Relaxed crystal structures

BiMnSe2I (C2/m), relaxed in r2SCAN+rVV10:
{"group": "C2/m", "cell": {"a": 13.336, "b": 4.103, "c": 10.008, "beta": 91.62}, "sites": [["Bi", "4i", 0.2887, 0, 0.1916], ["Mn", "2a", 0, 0, 0], ["Mn", "2c", 0, 0, 0.5], ["Se", "4i", 0.0702, 0, 0.756], ["Se", "4i", 0.3642, 0, 0.9423], ["I", "4i", 0.363, 0, 0.5701]]}

La2Mn2O3Se2 (I4/mmm), relaxed in r2SCAN+rVV10:
{"group": "I4/mmm", "cell": {"a": 4.1, "c": 18.941}, "sites": [["La", "4e", 0, 0, 0.3139], ["Mn", "4c", 0, 0.5, 0], ["Se", "4e", 0, 0, 0.0993], ["O", "4d", 0, 0.5, 0.25], ["O", "2b", 0, 0, 0.5]]}

Na2Mn2OSe2 (I4/mmm), relaxed in r2SCAN+rVV10:
{"group": "I4/mmm", "cell": {"a": 4.152, "c": 14.719}, "sites": [["Na", "4e", 0, 0, 0.328], ["Mn", "4c", 0, 0.5, 0], ["Se", "4e", 0, 0, 0.1282], ["O", "2b", 0, 0, 0.5]]}

Li2Mn2OSe2 (I4/mmm), relaxed in r2SCAN+rVV10:
{"group": "I4/mmm", "cell": {"a": 4.124, "c": 13.465}, "sites": [["Li", "4d", 0, 0.5, 0.25], ["Mn", "4c", 0, 0.5, 0], ["Se", "4e", 0, 0, 0.141], ["O", "2b", 0, 0, 0.5]]}

Li2MnOSe (P4/mmm), relaxed in r2SCAN+rVV10:
{"group": "P4/mmm", "cell": {"a": 4.065, "c": 8.131}, "sites": [["Mn", "2f", 0, 0.5, 0], ["Li", "2e", 0, 0.5, 0.5], ["Li", "2g", 0, 0, 0.2756], ["O", "1a", 0, 0, 0], ["O", "1b", 0, 0, 0.5], ["Se", "2h", 0.5, 0.5, 0.2344]]}

K2Mn2OSe2 (I4/mmm), relaxed in r2SCAN+rVV10:
{"group": "I4/mmm", "cell": {"a": 4.264, "c": 16.245}, "sites": [["K", "4e", 0, 0, 0.3254], ["Mn", "4c", 0, 0.5, 0], ["Se", "4e", 0, 0, 0.1135], ["O", "2b", 0, 0, 0.5]]}

ZnMnSe2 (Pna21), relaxed in r2SCAN+rVV10:
{"group": "Pna2_1", "cell": {"a": 6.983, "b": 8.12, "c": 6.643}, "sites": [["Mn", "4a", 0.0842, 0.1242, 0], ["Zn", "4a", 0.0805, 0.6253, 0.0001], ["Se", "4a", 0.0884, 0.1298, 0.3789], ["Se", "4a", 0.0782, 0.6206, 0.3689]]}
